Relaxed point defects in Lu2O2Te (Pnma)

Each is one defect in a periodic cell, named by the atoms that it adds and removes. Nearby atoms may have rearranged, and its site needn't be the most stable one. Unless it was free, the lattice is the bulk crystal's, which may come from another functional.

Lu in place of one O atom (Lu33O31Te16, charge -2, atomic moments summing to 0.8 μB), loosely relaxed in r2SCAN:
80
Lattice="0 7.9925 -7.5269 0 -7.9925 -7.5269 -12.7218 0 0" pbc="T T T"
Te -3.479 -0.991 -14.1
Lu -11.658 0.997 -14.087
Lu -5.326 -2.899 -12.284
Te -9.882 -1.204 -12.252
O -6.436 -0.881 -12.277
Lu -5.087 1.013 -12.261
O -0.101 0.999 -12.252
O -6.443 2.879 -12.297
Lu -1.075 -0.986 -12.19
Lu -8.03 1 -12.229
Lu -1.067 2.985 -12.191
Lu -11.67 -3.001 -10.394
O -6.376 -3.008 -10.379
Te -2.875 -2.989 -10.36
Lu -11.641 0.996 -10.389
O -6.48 0.99 -10.426
O -12.581 -5.005 -10.333
O -12.57 -1.002 -10.332
Te -2.826 0.998 -10.305
O -12.573 2.996 -10.333
Lu -7.432 -1.086 -10.233
Lu -7.431 3.083 -10.235
O -0.056 -6.994 -8.454
O -6.175 -5.003 -8.543
Lu -1.039 -4.999 -8.505
Te -9.256 -2.995 -8.495
O -0.081 -3.003 -8.453
O -6.183 -1.011 -8.469
Lu -1.027 -0.987 -8.506
Te -9.225 1 -8.477
Lu -5.297 1.001 -8.533
O -0.036 1 -8.451
O -6.191 3.001 -8.469
Lu -1.03 2.985 -8.505
Te -9.26 4.993 -8.491
Lu -5.255 4.993 -8.464
O -0.086 5.001 -8.454
Lu -5.29 -6.994 -8.449
Lu -5.25 -3.002 -8.449
Lu -7.495 -4.918 -6.767
Lu -7.461 6.929 -6.757
O -12.659 -5.004 -6.605
Te -3.471 -5.004 -6.573
Lu -11.699 -2.995 -6.558
O -6.445 -2.985 -6.6
O -12.646 -0.992 -6.602
Lu -7.38 -0.991 -6.621
Te -3.443 -1.012 -6.582
Lu -11.657 1.001 -6.551
O -6.451 0.999 -6.587
O -12.652 2.99 -6.601
Lu -7.378 2.991 -6.618
Te -3.444 3.009 -6.59
Lu -11.704 4.995 -6.556
O -6.441 4.983 -6.603
O -12.663 7.005 -6.605
Lu -5.333 -3.1 -4.756
Lu -5.283 0.999 -4.762
Te -9.888 -4.792 -4.71
O -0.154 -2.995 -4.726
Te -9.82 -1.018 -4.724
O -6.25 -1.017 -4.717
Lu -1.061 -0.995 -4.671
O -0.132 0.998 -4.724
Te -9.821 2.997 -4.742
O -6.247 3.018 -4.711
Lu -1.065 2.993 -4.67
O -0.159 4.992 -4.727
Lu -11.676 -2.991 -2.858
O -6.395 -2.99 -2.864
Lu -11.639 0.999 -2.866
O -6.419 1.002 -2.886
Te -2.88 -2.992 -2.841
O -12.588 -0.991 -2.806
Lu -7.369 -0.988 -2.846
Te -2.885 1.002 -2.8
Lu -7.371 2.998 -2.845
O -6.175 -0.998 -1.025
Lu -1.045 -0.991 -0.976
Te -9.194 0.998 -0.964

Lu in place of one Te atom (Lu33O32Te15, charge +1, atomic moments summing to 1.2 μB), loosely relaxed in r2SCAN:
80
Lattice="0 7.9925 -7.5269 0 -7.9925 -7.5269 -12.7218 0 0" pbc="T T T"
O -12.61 -0.898 -14.124
O -6.501 0.885 -14.079
O -6.205 -1.138 -12.258
Lu -5.303 0.89 -12.256
O -0.201 1.11 -12.298
O -0.144 -2.888 -12.247
Lu -1.089 -0.905 -12.225
O -6.278 2.866 -12.188
Te -9.782 -0.856 -12.068
O -6.336 -3.18 -10.384
Lu -11.694 -2.874 -10.396
Lu -7.23 -1.2 -10.371
Lu -11.821 1.135 -10.414
Te -2.925 1.069 -10.356
O -6.421 4.883 -10.353
O -12.582 -4.882 -10.327
Te -2.886 -2.93 -10.343
O -12.65 -0.892 -10.343
O -6.446 0.863 -10.345
Lu -7.381 2.893 -10.292
O -12.674 3.128 -10.346
O -0.059 -6.88 -8.453
O -6.267 -5.118 -8.481
Lu -1.036 -4.89 -8.496
Te -9.253 -2.94 -8.477
O -0.07 -2.876 -8.456
O -6.141 -1.152 -8.491
Lu -1.096 -0.904 -8.501
Lu -9.337 0.21 -8.463
O -0.157 1.125 -8.453
O -6.176 2.899 -8.49
Lu -1.11 3.135 -8.498
Te -9.281 4.927 -8.481
O -0.068 5.099 -8.454
O -6.264 6.896 -8.484
Lu -5.243 -3.17 -8.427
Lu -5.281 0.891 -8.436
Lu -5.294 4.912 -8.43
Lu -11.684 -6.873 -6.557
Lu -7.408 -5.121 -6.583
Te -3.461 -5.089 -6.599
O -12.65 -4.868 -6.604
Lu -7.227 -1.187 -6.561
Te -3.464 -1.084 -6.562
O -0.009 -0.88 -6.592
O -6.509 0.877 -6.591
Lu -7.393 2.902 -6.649
Te -3.475 2.907 -6.568
O -0.028 3.134 -6.584
O -6.488 4.894 -6.577
Lu -11.701 5.076 -6.555
Lu -7.422 6.884 -6.606
Te -3.447 6.913 -6.618
O -6.413 -3.176 -6.545
Lu -11.716 -2.862 -6.549
Lu -11.838 1.142 -6.53
Te -9.784 -0.854 -4.898
Te -9.832 3.08 -4.761
Lu -5.258 4.845 -4.778
Te -9.832 -4.904 -4.674
Lu -1.103 -4.869 -4.7
Lu -5.262 -3.149 -4.691
O -0.149 -2.885 -4.721
Lu -5.298 0.896 -4.737
O -0.204 1.11 -4.676
O -6.287 2.869 -4.718
O -6.209 -1.135 -4.64
Lu -1.097 -0.902 -4.639
Lu -1.109 3.12 -4.631
Lu -11.683 -2.915 -2.858
O -6.438 0.885 -2.853
Lu -11.67 1.112 -2.863
Te -2.894 -2.914 -2.795
Lu -7.403 -1.112 -2.805
O -12.554 -0.902 -2.809
Te -2.914 1.066 -2.784
Lu -7.386 2.873 -2.827
Lu -1.012 -0.891 -0.965
Te -9.268 0.975 -0.953
Lu -5.325 0.89 -0.908

Lu in place of one Te atom (Lu33O32Te15, charge +3), loosely relaxed in r2SCAN:
80
Lattice="0 7.9925 -7.5269 0 -7.9925 -7.5269 -12.7218 0 0" pbc="T T T"
O -12.598 -0.773 -14.103
O -6.464 0.777 -14.061
O -0.153 1.226 -12.251
O -0.14 -2.767 -12.231
O -6.168 -1.261 -12.249
Lu -1.071 -0.777 -12.203
Lu -5.276 0.77 -12.242
O -6.216 2.762 -12.192
Te -9.751 -0.782 -12.069
O -6.343 -3.353 -10.442
Lu -11.709 -2.757 -10.385
Lu -7.245 -1.369 -10.435
O -6.561 0.752 -10.356
Lu -11.753 1.258 -10.387
Lu -7.368 2.871 -10.391
O -6.379 4.815 -10.399
O -12.584 -4.766 -10.321
Te -2.891 -2.837 -10.33
O -12.623 -0.761 -10.32
Te -2.967 1.147 -10.318
O -12.646 3.232 -10.335
O -6.26 -5.231 -8.488
Lu -1.023 -4.772 -8.48
Lu -5.23 -3.296 -8.469
Te -9.262 -2.858 -8.455
O -6.184 -1.296 -8.52
Lu -1.098 -0.772 -8.499
Lu -5.41 0.802 -8.513
O -0.131 1.247 -8.455
O -6.274 2.825 -8.498
Lu -1.095 3.25 -8.495
Te -9.264 4.821 -8.487
O -6.239 6.795 -8.476
O -0.039 -6.762 -8.442
O -0.079 -2.751 -8.444
Lu -5.278 4.811 -8.443
O -0.04 5.218 -8.445
Lu -9.149 0.188 -8.198
O -7.409 0.752 -7.203
Lu -7.375 -5.253 -6.588
Te -3.425 -5.137 -6.591
O -12.644 -4.755 -6.585
Te -3.551 -1.081 -6.581
O -0.031 -0.753 -6.578
Te -3.504 2.806 -6.585
Lu -7.462 2.935 -6.614
O -0.041 3.263 -6.568
O -6.456 4.821 -6.564
Lu -7.402 6.798 -6.608
Te -3.416 6.834 -6.594
Lu -11.671 -6.757 -6.546
O -6.365 -3.321 -6.543
Lu -11.744 -2.746 -6.533
Lu -7.165 -1.395 -6.505
Lu -11.854 1.275 -6.523
Lu -11.694 5.198 -6.536
Te -9.751 -0.797 -4.924
O -6.285 2.623 -4.812
Lu -5.206 4.726 -4.794
Te -9.794 -4.828 -4.7
Lu -1.088 -4.772 -4.678
Lu -5.173 -3.264 -4.706
O -0.156 -2.773 -4.705
O -6.158 -1.157 -4.67
O -0.203 1.228 -4.667
Te -9.824 3.158 -4.726
Lu -1.1 -0.788 -4.626
Lu -5.102 0.8 -4.584
Lu -1.114 3.243 -4.619
Lu -11.681 -2.799 -2.853
Te -2.886 -2.832 -2.787
Lu -7.36 -1.189 -2.799
O -12.553 -0.786 -2.809
O -6.336 0.768 -2.816
Lu -11.675 1.228 -2.848
Lu -7.361 2.698 -2.848
Te -2.872 1.155 -2.731
Te -9.259 0.913 -0.967
Lu -0.991 -0.783 -0.942
Lu -5.267 0.785 -0.86

Lu in place of one Te atom (Lu33O32Te15, charge +5), loosely relaxed in r2SCAN:
80
Lattice="0 7.9925 -7.5269 0 -7.9925 -7.5269 -12.7218 0 0" pbc="T T T"
O -12.669 -0.884 -14.104
O -6.446 0.901 -14.063
Te -3.429 -1.055 -14.049
O -0.169 -2.9 -12.253
O -6.236 -1.092 -12.219
Lu -1.059 -0.874 -12.18
Lu -5.283 0.905 -12.233
O -0.153 1.097 -12.224
O -6.246 2.898 -12.198
Te -9.812 -0.864 -12.065
Lu -11.535 1.338 -10.551
Lu -11.701 -3.077 -10.497
O -12.649 -4.957 -10.365
O -6.351 -3.114 -10.36
Te -2.883 -3.004 -10.361
Lu -7.291 -1.153 -10.371
Lu -7.353 2.978 -10.353
O -6.408 4.923 -10.364
O -6.509 0.911 -10.329
O -12.685 3.116 -10.257
Te -2.785 1.031 -10.154
O -12.417 -0.806 -10.021
O -0.048 -6.902 -8.465
O -6.211 -5.095 -8.473
Lu -1.081 -4.98 -8.503
Te -9.201 -3.086 -8.509
Lu -1.368 -1.206 -8.537
O -6.254 -1.095 -8.469
O -10.826 1.161 -8.489
O -6.296 2.924 -8.474
Lu -1.268 3.391 -8.533
Te -9.311 4.807 -8.493
O -0.116 5.196 -8.47
O -6.238 6.915 -8.478
Lu -5.277 -3.102 -8.413
O -12.709 -2.954 -8.431
Lu -10.986 -0.857 -8.388
Lu -5.367 0.927 -8.41
Lu -5.309 4.926 -8.426
O -12.568 -0.689 -6.954
O -0.062 3.126 -6.711
Lu -11.686 -6.939 -6.568
Lu -7.35 -5.121 -6.602
Te -3.469 -5.065 -6.57
O -12.72 -4.986 -6.569
O -6.459 -3.122 -6.555
Lu -7.327 -1.152 -6.554
O -6.637 0.919 -6.591
Te -3.545 2.931 -6.581
Lu -7.383 2.99 -6.573
O -6.485 4.944 -6.555
Lu -11.732 5.133 -6.592
Lu -7.404 6.93 -6.612
Lu -11.697 -3.16 -6.463
Te -3.5 -1.054 -6.526
Lu -11.553 1.423 -6.432
Te -9.868 -0.856 -4.964
O -0.19 -2.887 -4.77
O -0.137 1.121 -4.767
Lu -5.271 4.904 -4.754
Te -9.791 -4.868 -4.721
Lu -1.169 -4.925 -4.65
Lu -5.279 -3.092 -4.725
O -6.28 -1.097 -4.674
Lu -1.051 -0.842 -4.713
Lu -5.346 0.919 -4.745
O -6.289 2.915 -4.692
Te -9.803 3.123 -4.712
Lu -1.169 3.062 -4.69
Lu -11.722 -2.866 -2.859
O -12.608 -0.882 -2.854
Lu -11.667 1.079 -2.858
Te -2.9 1.075 -2.854
Te -2.928 -2.864 -2.836
Lu -7.395 -1.076 -2.782
O -6.414 0.903 -2.839
Lu -7.344 2.888 -2.786
Lu -1.092 -0.833 -0.985
Te -9.264 0.928 -0.959
Lu -5.271 0.901 -0.902

Lu in place of one Te atom (Lu33O32Te15, charge -1, atomic moments summing to 2 μB), loosely relaxed in r2SCAN:
80
Lattice="0 7.9925 -7.5269 0 -7.9925 -7.5269 -12.7218 0 0" pbc="T T T"
O -12.601 -0.785 -14.131
O -6.498 0.787 -14.105
O -6.215 -1.233 -12.281
Lu -5.273 0.788 -12.295
O -0.162 1.208 -12.285
O -0.129 -2.778 -12.245
Lu -1.088 -0.796 -12.239
O -6.29 2.746 -12.218
Te -9.765 -0.796 -12.074
O -6.347 -3.271 -10.383
Te -2.916 -2.873 -10.383
O -0.019 -0.784 -10.379
O -6.311 0.761 -10.372
Lu -11.752 1.188 -10.362
Te -2.917 1.157 -10.369
O -6.474 4.747 -10.361
O -12.595 -4.767 -10.316
Lu -11.677 -2.719 -10.342
Lu -7.214 -1.239 -10.335
Lu -7.433 2.686 -10.32
O -12.622 3.219 -10.338
O -0.051 -6.767 -8.451
O -6.232 -5.22 -8.493
Lu -1.038 -4.78 -8.489
Te -9.247 -3.076 -8.463
O -6.056 -1.243 -8.498
Lu -1.074 -0.772 -8.485
O -6.271 2.763 -8.481
Lu -1.072 3.244 -8.499
Te -9.29 4.85 -8.482
O -0.044 5.214 -8.456
O -6.275 6.781 -8.491
Lu -5.22 -3.267 -8.445
O -0.131 -2.766 -8.447
Lu -9.463 0.067 -8.398
Lu -5.251 0.816 -8.428
O -0.179 1.254 -8.445
Lu -5.372 4.766 -8.439
Lu -7.411 -5.2 -6.612
Te -3.433 -5.151 -6.575
O -12.649 -4.756 -6.606
O -6.383 -3.273 -6.56
Lu -11.7 -2.7 -6.588
Lu -7.213 -1.273 -6.605
O -6.48 0.783 -6.594
Lu -11.777 1.219 -6.558
Lu -7.511 2.74 -6.635
Te -3.469 2.862 -6.579
O -12.712 3.247 -6.586
O -6.547 4.772 -6.581
Lu -7.448 6.786 -6.607
Te -3.446 6.852 -6.641
Lu -11.664 -6.752 -6.547
Te -3.457 -1.135 -6.543
O -0.086 -0.759 -6.538
Lu -11.668 5.187 -6.54
Te -9.761 -0.783 -4.908
Lu -5.313 4.735 -4.786
Te -9.824 -4.833 -4.733
Lu -1.052 -4.778 -4.687
Lu -5.293 -3.259 -4.679
O -0.131 -2.782 -4.715
Lu -5.32 0.8 -4.73
O -0.169 1.218 -4.669
O -6.329 2.756 -4.712
O -6.216 -1.24 -4.631
Lu -1.091 -0.795 -4.625
Te -9.844 3.196 -4.649
Lu -1.064 3.225 -4.642
Lu -11.65 -2.81 -2.873
Lu -11.648 1.237 -2.864
Te -2.92 -2.872 -2.785
Lu -7.428 -1.222 -2.814
O -12.539 -0.794 -2.8
O -6.456 0.779 -2.847
Te -2.926 1.127 -2.792
Lu -7.411 2.798 -2.808
Lu -0.99 -0.788 -0.965
Lu -5.332 0.777 -0.924
Te -9.272 0.87 -0.946

Lu in place of one Te atom (Lu33O32Te15, charge -3), relaxed in r2SCAN:
80
Lattice="0 7.9925 -7.5269 0 -7.9925 -7.5269 -12.7218 0 0" pbc="T T T"
O -12.566 -0.88 -14.139
O -6.533 0.876 -14.113
O -6.215 -1.156 -12.312
Lu -1.099 -0.88 -12.282
Lu -5.286 0.882 -12.322
O -0.183 1.118 -12.31
O -0.104 -2.856 -12.246
O -6.277 2.85 -12.226
Te -9.776 -0.822 -12.006
O -6.356 -3.178 -10.387
Te -2.919 -2.949 -10.385
Lu -7.222 -1.15 -10.368
O -0.135 -0.89 -10.407
O -6.32 0.841 -10.436
Te -2.956 1.095 -10.424
O -6.442 4.859 -10.352
O -12.547 -4.844 -10.315
Lu -11.675 -2.741 -10.292
Lu -11.877 1.067 -10.252
Lu -7.375 2.785 -10.251
O -12.683 3.138 -10.32
O -0.005 -6.863 -8.453
O -6.23 -5.126 -8.488
Lu -1.002 -4.892 -8.493
Te -9.206 -3.051 -8.467
O -6.129 -1.16 -8.502
Lu -1.112 -0.906 -8.481
Lu -9.419 0.171 -8.461
Lu -5.304 0.88 -8.451
O -6.068 2.91 -8.511
Lu -1.122 3.197 -8.481
Te -9.26 4.872 -8.484
O -6.278 6.884 -8.488
Lu -5.248 -3.168 -8.437
O -0.163 -2.888 -8.443
O -0.413 1.163 -8.414
Lu -5.297 4.911 -8.437
O -0.036 5.135 -8.449
Lu -7.423 2.803 -6.724
Te -3.444 6.905 -6.675
Lu -7.439 -5.098 -6.607
Te -3.437 -5.082 -6.602
O -12.62 -4.844 -6.605
O -6.412 -3.173 -6.552
Lu -11.693 -2.743 -6.623
Lu -7.217 -1.147 -6.587
Lu -11.888 1.07 -6.646
O -0.018 3.161 -6.583
O -6.509 4.853 -6.602
Lu -7.46 6.854 -6.614
Lu -11.639 -6.832 -6.525
Te -3.496 -1.108 -6.526
O -0.186 -0.888 -6.495
O -6.387 0.868 -6.531
Te -3.454 2.926 -6.514
Lu -11.652 5.072 -6.542
Te -9.766 -0.812 -4.95
Te -9.817 3.076 -4.755
Lu -5.308 4.813 -4.786
Te -9.822 -4.92 -4.659
Lu -1.036 -4.868 -4.701
Lu -5.298 -3.165 -4.686
O -0.107 -2.872 -4.705
Lu -5.284 0.896 -4.691
O -6.292 2.851 -4.696
O -6.213 -1.142 -4.607
Lu -1.102 -0.893 -4.581
O -0.182 1.122 -4.645
Lu -1.031 3.145 -4.63
Lu -11.643 -2.929 -2.863
Lu -11.616 1.155 -2.891
Te -2.894 -2.899 -2.794
Lu -7.434 -1.138 -2.81
O -12.496 -0.888 -2.794
O -6.461 0.872 -2.834
Lu -7.415 2.892 -2.808
Te -2.895 1.064 -2.744
Lu -0.947 -0.861 -0.967
Te -9.256 0.91 -0.95
Lu -5.348 0.875 -0.914

Lu in place of one Te atom (Lu33O32Te15, charge +2, atomic moments summing to 0.8 μB), relaxed in r2SCAN:
80
Lattice="0 7.9925 -7.5269 0 -7.9925 -7.5269 -12.7218 0 0" pbc="T T T"
O -12.607 -0.911 -14.13
O -6.484 0.897 -14.08
O -0.15 -2.9 -12.252
O -6.185 -1.118 -12.263
Lu -5.272 0.906 -12.266
O -0.223 1.101 -12.319
Lu -1.1 -0.922 -12.235
O -6.253 2.883 -12.2
Te -9.77 -0.847 -12.034
Lu -11.821 1.131 -10.485
O -6.344 -3.152 -10.386
Lu -11.712 -2.888 -10.406
Lu -7.221 -1.174 -10.408
O -12.64 -0.894 -10.358
O -6.444 0.884 -10.361
O -12.672 3.113 -10.364
O -6.416 4.887 -10.362
O -12.589 -4.89 -10.327
Te -2.882 -2.921 -10.331
Te -2.905 1.063 -10.321
Lu -7.369 2.916 -10.345
O -0.074 -6.889 -8.453
O -6.261 -5.1 -8.483
Lu -1.044 -4.891 -8.496
Te -9.257 -2.923 -8.478
O -0.063 -2.875 -8.453
O -6.208 -1.118 -8.486
Lu -1.064 -0.896 -8.5
Lu -9.483 0.084 -8.462
O -0.027 1.113 -8.46
O -6.258 2.892 -8.483
Lu -1.081 3.098 -8.5
Te -9.279 4.855 -8.479
O -0.069 5.076 -8.455
O -6.253 6.897 -8.484
Lu -5.258 -3.141 -8.431
Lu -5.305 0.909 -8.431
Lu -5.303 4.903 -8.434
Lu -11.695 -6.882 -6.573
Lu -7.388 -5.114 -6.587
Te -3.469 -5.078 -6.603
O -12.656 -4.876 -6.606
Te -3.478 -1.062 -6.582
O 0 -0.881 -6.578
O -6.521 0.899 -6.571
Lu -7.379 2.93 -6.592
Te -3.489 2.914 -6.593
O -0.029 3.116 -6.572
O -6.482 4.907 -6.567
Lu -11.706 5.063 -6.558
Lu -7.406 6.901 -6.611
Te -3.452 6.922 -6.621
O -6.417 -3.154 -6.543
Lu -11.727 -2.878 -6.537
Lu -7.214 -1.168 -6.52
Lu -11.833 1.141 -6.467
Te -9.772 -0.843 -4.935
Te -9.832 3.054 -4.766
Lu -5.236 4.865 -4.773
Te -9.83 -4.934 -4.668
Lu -1.122 -4.872 -4.706
Lu -5.239 -3.132 -4.697
O -0.159 -2.893 -4.72
Lu -5.279 0.913 -4.729
O -0.218 1.103 -4.658
O -6.265 2.89 -4.702
O -6.191 -1.12 -4.628
Lu -1.111 -0.913 -4.63
Lu -1.128 3.115 -4.625
Lu -11.695 -2.926 -2.859
O -6.43 0.897 -2.85
Te -2.888 -2.928 -2.785
Lu -7.392 -1.098 -2.798
O -12.553 -0.912 -2.808
Lu -11.68 1.103 -2.845
Te -2.909 1.066 -2.783
Lu -7.378 2.881 -2.822
Lu -1.019 -0.91 -0.968
Lu -5.311 0.901 -0.91
Te -9.267 0.952 -0.95

Lu in place of one Te atom (Lu33O32Te15, charge +4, atomic moments summing to 0.4 μB), loosely relaxed in r2SCAN:
80
Lattice="0 7.9925 -7.5269 0 -7.9925 -7.5269 -12.7218 0 0" pbc="T T T"
O -12.664 -0.88 -14.107
O -6.465 0.883 -14.065
O -0.164 -2.884 -12.235
O -6.263 -1.098 -12.205
Lu -1.065 -0.875 -12.204
Lu -5.286 0.892 -12.244
O -0.182 1.109 -12.248
O -6.264 2.888 -12.211
Te -9.816 -0.867 -12.093
Lu -11.56 1.367 -10.591
Lu -11.702 -3.055 -10.454
O -12.664 -4.961 -10.368
Lu -7.362 2.939 -10.35
O -6.423 4.901 -10.373
O -6.396 -3.121 -10.346
Te -2.884 -2.942 -10.348
Lu -7.319 -1.115 -10.312
O -6.433 0.912 -10.336
O -12.695 3.159 -10.307
Te -2.736 1.038 -10.162
O -12.287 -0.821 -10.001
O -0.059 -6.898 -8.459
O -6.222 -5.115 -8.477
Lu -1.11 -4.977 -8.503
Te -9.281 -3.224 -8.49
O -0.081 -3.009 -8.452
Lu -1.201 -1.167 -8.533
O -6.179 -1.104 -8.472
Lu -10.666 -0.67 -8.456
O -11.091 1.331 -8.49
O -6.284 2.908 -8.48
Lu -1.216 3.366 -8.529
Te -9.308 4.779 -8.486
O -0.096 5.187 -8.461
O -6.257 6.893 -8.478
Lu -5.277 -3.118 -8.419
Lu -5.312 0.922 -8.415
Lu -5.328 4.911 -8.426
O -12.356 -0.767 -7.01
O -0.071 3.138 -6.662
Lu -11.693 -6.903 -6.571
Lu -7.372 -5.128 -6.609
Te -3.49 -5.081 -6.56
O -0.003 -4.946 -6.576
O -6.485 -3.117 -6.575
Lu -7.364 -1.116 -6.624
O -6.561 0.915 -6.591
Lu -7.389 2.95 -6.588
Te -3.535 2.944 -6.586
O -6.498 4.92 -6.551
Lu -11.716 5.132 -6.57
Lu -7.425 6.906 -6.602
Lu -11.721 -3.055 -6.513
Te -3.431 -1.075 -6.541
Te -3.435 6.929 -6.531
Lu -11.577 1.403 -6.389
Te -9.853 -0.861 -4.887
O -0.195 -2.85 -4.772
O -0.196 1.092 -4.758
Te -9.805 -4.854 -4.722
Lu -1.17 -4.886 -4.678
Lu -5.307 -3.09 -4.741
O -6.292 -1.103 -4.7
Lu -5.341 0.902 -4.743
O -6.3 2.899 -4.688
Te -9.815 3.131 -4.711
Lu -1.185 3.084 -4.671
Lu -5.304 4.9 -4.733
Lu -1.119 -0.86 -4.622
Lu -11.697 -2.856 -2.869
Lu -11.677 1.083 -2.856
Te -2.94 -2.87 -2.812
Lu -7.41 -1.097 -2.801
O -12.614 -0.883 -2.823
O -6.425 0.881 -2.841
Te -2.922 1.067 -2.824
Lu -7.365 2.869 -2.786
Lu -1.085 -0.842 -0.967
Te -9.276 0.852 -0.954
Lu -5.299 0.877 -0.903

Lu in place of one Te atom (Lu33O32Te15, charge -2, atomic moments summing to 0.7 μB), relaxed in r2SCAN:
80
Lattice="0 7.9925 -7.5269 0 -7.9925 -7.5269 -12.7218 0 0" pbc="T T T"
O -12.596 -0.738 -14.143
O -6.498 0.749 -14.101
O -6.225 -1.282 -12.278
Lu -1.098 -0.751 -12.265
Lu -5.307 0.749 -12.271
O -0.162 1.254 -12.299
O -0.119 -2.726 -12.243
O -6.322 2.703 -12.201
Te -9.757 -0.761 -12.076
O -6.337 -3.329 -10.38
Te -2.931 -2.862 -10.403
O -0.08 -0.734 -10.419
O -6.369 0.714 -10.36
Lu -11.73 1.21 -10.365
Te -2.937 1.181 -10.377
O -6.48 4.704 -10.35
O -12.59 -4.715 -10.31
Lu -11.677 -2.625 -10.295
Lu -7.232 -1.309 -10.325
Lu -7.477 2.656 -10.287
O -12.617 3.261 -10.342
O -0.054 -6.726 -8.456
O -6.212 -5.266 -8.488
Lu -1.047 -4.741 -8.495
Te -9.231 -3.14 -8.469
O -6.053 -1.298 -8.503
Lu -1.013 -0.71 -8.477
O -6.24 2.736 -8.489
Lu -1.05 3.287 -8.491
Te -9.281 4.824 -8.482
O -0.03 5.257 -8.458
O -6.268 6.744 -8.489
Lu -5.205 -3.312 -8.439
O -0.181 -2.739 -8.443
Lu -9.484 -0.005 -8.442
Lu -5.266 0.767 -8.437
O -0.15 1.32 -8.444
Lu -5.358 4.735 -8.437
Lu -7.512 2.684 -6.669
Lu -11.668 -6.695 -6.555
Lu -7.42 -5.236 -6.622
Te -3.433 -5.193 -6.56
O -12.654 -4.707 -6.614
O -6.383 -3.315 -6.56
Lu -11.699 -2.612 -6.621
Lu -7.224 -1.308 -6.62
O -6.454 0.739 -6.588
Lu -11.76 1.23 -6.553
Te -3.453 2.835 -6.573
O -12.698 3.292 -6.577
O -6.546 4.726 -6.591
Lu -7.447 6.745 -6.613
Te -3.447 6.84 -6.649
Te -3.453 -1.167 -6.545
O -0.135 -0.705 -6.488
Lu -11.66 5.233 -6.532
Te -9.751 -0.752 -4.892
Te -9.82 -4.792 -4.763
Lu -5.32 4.686 -4.789
Lu -1.033 -4.73 -4.693
Lu -5.309 -3.305 -4.675
O -0.124 -2.734 -4.714
Lu -5.317 0.752 -4.73
O -0.168 1.264 -4.652
O -6.332 2.705 -4.72
Te -9.823 3.208 -4.662
O -6.224 -1.286 -4.629
Lu -1.101 -0.753 -4.6
Lu -1.042 3.277 -4.638
Lu -11.639 -2.771 -2.883
Lu -11.647 1.291 -2.863
Te -2.924 -2.86 -2.784
Lu -7.431 -1.261 -2.808
O -12.525 -0.752 -2.793
O -6.447 0.733 -2.842
Te -2.932 1.151 -2.779
Lu -7.405 2.751 -2.798
Lu -0.979 -0.75 -0.971
Lu -5.324 0.735 -0.916
Te -9.271 0.847 -0.949
